Relaxed point defects in Mg4Zn7O11 (Cc)

Each is one defect in a periodic cell, named by the atoms that it adds and removes. Nearby atoms may have rearranged, and its site needn't be the most stable one. Unless it was free, the lattice is the bulk crystal's, which may come from another functional.

Zn in place of one O atom (Mg16O43Zn29, charge -1, atomic moments summing to 0.6 μB), loosely relaxed in r2SCAN:
88
Lattice="1.9137 5.6183 -8.0682 -1.9137 5.6183 8.0682 11.4545 -2.8092 0.0177" pbc="T T T"
O 8.523 3.72 -7.603
Zn 2.604 4.756 -6.597
Zn 5.585 3.712 -6.236
Zn 8.577 4.707 -5.904
O 12.226 1.894 -5.762
Zn 11.343 3.708 -5.664
O 3.792 3.772 -5.362
O 6.823 4.649 -5.025
Zn 6.429 6.544 -4.758
O 9.684 3.696 -4.619
Zn 1.652 7.241 -4.393
Zn 9.301 1.783 -4.346
Mg 12.407 1.007 -4.011
O 4.661 6.535 -3.917
Mg 4.016 4.713 -3.649
O 7.531 1.85 -3.483
Mg 7.088 3.745 -3.307
O 10.631 0.919 -3.172
O 10.605 6.557 -3.146
Mg 10.138 4.645 -2.939
O 2.227 4.661 -2.803
O 5.289 3.766 -2.5
Zn 4.727 1.913 -2.222
Zn 1.611 6.467 -2.228
Zn 4.642 7.489 -2.194
O 8.326 4.681 -2.112
Zn 7.672 0.894 -1.777
Zn 7.711 6.53 -1.831
O 11.209 3.705 -1.559
Zn 10.684 1.821 -1.419
O 2.927 1.886 -1.373
Zn 10.726 7.52 -1.423
O 2.918 7.49 -1.189
Zn 2.338 3.73 -1.071
Zn 2.305 9.36 -1.101
O 5.925 6.58 -0.964
O 5.864 0.92 -0.938
Zn 5.404 4.691 -0.776
O 8.901 1.847 -0.561
O 8.936 7.479 -0.599
Zn 8.427 3.763 -0.379
O 0.528 3.715 -0.243
O 0.509 9.365 -0.236
Mg 0.014 1.836 0.03
O 3.604 4.709 0.071
Mg 11.433 4.695 0.094
O 3.588 10.258 0.097
Mg 3.165 0.9 0.285
O 6.62 3.743 0.47
Mg 3.061 6.536 0.489
O 9.616 -0.937 0.707
Mg 6.097 1.884 0.745
Mg 6.071 7.486 0.766
O 9.645 4.712 0.865
O 1.391 0.924 1.071
Mg 9.115 0.904 1.14
Mg 9.099 6.555 1.105
O 1.243 6.575 1.23
Zn 0.698 4.687 1.47
O 4.294 1.871 1.568
O 4.31 7.477 1.627
Zn 3.866 3.795 1.776
O 7.319 0.938 1.942
O 7.334 6.561 1.941
Zn 6.799 4.684 2.193
O 10.34 1.9 2.314
Zn 9.784 3.774 2.566
O 2.079 3.893 2.615
Zn 1.813 1.954 2.734
Zn 1.359 7.503 2.968
O 5.023 4.692 3.065
Zn 4.406 6.548 3.348
O 8.014 3.737 3.438
Zn 7.451 1.851 3.68
O -0.456 7.538 3.786
Mg 10.411 1.167 4.095
O 2.598 6.55 4.156
Mg 2.082 4.678 4.403
O 5.693 1.895 4.532
Mg 5.113 3.738 4.761
Mg 8.169 4.677 5.148
O 0.3 4.719 5.238
Zn -0.256 6.603 5.519
O 3.33 3.739 5.565
O 6.365 4.682 5.909
O 9.398 3.76 6.36
Zn 3.452 4.621 7.308
Zn 6.442 3.74 7.615
